Relaxed structures: Al0.3125Ga0.6875As0.8125Sb0.1875/GaAs0.4375Sb0.5625 on InP(001)

Each layer is strained to the substrate's lattice, and an alloy is one quasirandom cell.

A superlattice of the two layers (Al9As29Ga39Sb19), relaxed in r2SCAN:
96
Lattice="8.3226 0 0 0 8.3226 0 0 0 34.6195" pbc="T T T"
Al 8.321 0.052 0.74
Al 0.023 4.101 0.7
Ga 4.167 0.002 0.811
Al 4.143 4.159 0.812
As 2.051 4.164 2.129
As 6.275 4.17 2.093
As 2.06 8.317 2.129
As 6.268 8.316 2.135
Al 6.335 2.089 3.445
Ga 2.003 2.077 3.474
Ga 2.069 6.244 3.519
Ga 6.259 6.238 3.515
Sb 4.165 2.084 4.926
As 8.321 2.082 4.879
As 0.001 6.241 4.882
As 4.164 6.238 4.905
Ga 0.002 4.165 6.238
Ga 0.001 8.319 6.236
Ga 4.159 4.253 6.375
Ga 4.162 8.231 6.371
As 2.028 4.184 7.667
As 6.296 4.178 7.666
As 2.028 8.3 7.667
As 6.297 8.306 7.666
Ga 1.983 2.082 9.016
Ga 6.339 2.08 9.016
Ga 1.965 6.241 9.05
Al 6.367 6.242 9.028
Sb 4.162 2.091 10.485
As 8.321 2.084 10.496
Sb 4.162 6.233 10.484
As 8.317 6.238 10.501
Al 8.317 4.179 11.874
Al 0.002 8.304 11.856
Ga 4.156 -0.001 12.023
Al 4.166 4.165 12.082
As 2.023 4.175 13.311
As 6.3 4.182 13.346
As 2.031 8.308 13.298
As 6.292 8.308 13.292
Ga 1.966 2.076 14.634
Al 6.363 2.058 14.636
Ga 2.06 6.247 14.708
Ga 6.264 6.277 14.73
As 0.005 2.057 16.099
Sb 4.151 2.061 16.062
As 0.011 6.262 16.101
As 4.15 6.268 16.093
Ga 8.315 4.165 17.418
Ga 4.17 4.241 17.493
Ga 0.062 8.314 17.504
Ga 4.072 8.255 17.585
As 2.042 0.002 18.985
Sb 2.054 4.167 18.988
Sb 6.269 4.16 19.045
Sb 6.258 8.318 19.055
Ga 2.044 6.344 20.426
Ga 2.016 1.992 20.469
Ga 6.338 2.076 20.64
Ga 6.257 6.239 20.606
As 0.075 2.06 22.006
Sb 4.116 2.062 22.053
Sb 0.056 6.256 22.089
Sb 4.089 6.258 22.053
Ga 0.1 0.121 23.526
Ga 0.113 4.036 23.498
Ga 4.051 0.001 23.637
Ga 4.035 4.158 23.608
As 2.04 0.033 25.035
Sb 6.271 0.035 25.023
As 2.038 4.125 25.03
Sb 6.269 4.126 25.021
Ga 1.987 6.24 26.361
Ga 2.069 2.079 26.451
Ga 6.364 6.254 26.535
Ga 6.241 2.066 26.629
As 0.048 2.068 27.9
As 4.105 2.058 27.894
As 0.067 6.259 27.904
Sb 4.124 6.252 27.913
Ga 0.039 4.158 29.227
Ga 0.105 0.01 29.307
Ga 4.138 4.033 29.326
Ga 4.045 0.117 29.403
Sb 6.268 0.044 30.81
As 2.042 0.056 30.842
Sb 6.28 4.114 30.808
Sb 2.054 4.13 30.86
Ga 2.083 6.356 32.236
Ga 6.227 6.244 32.299
Ga 1.965 1.993 32.387
Ga 6.375 2.074 32.448
Sb 0.013 6.259 33.807
Sb 4.138 6.257 33.848
As 0.023 2.057 33.924
Sb 4.155 2.065 33.856
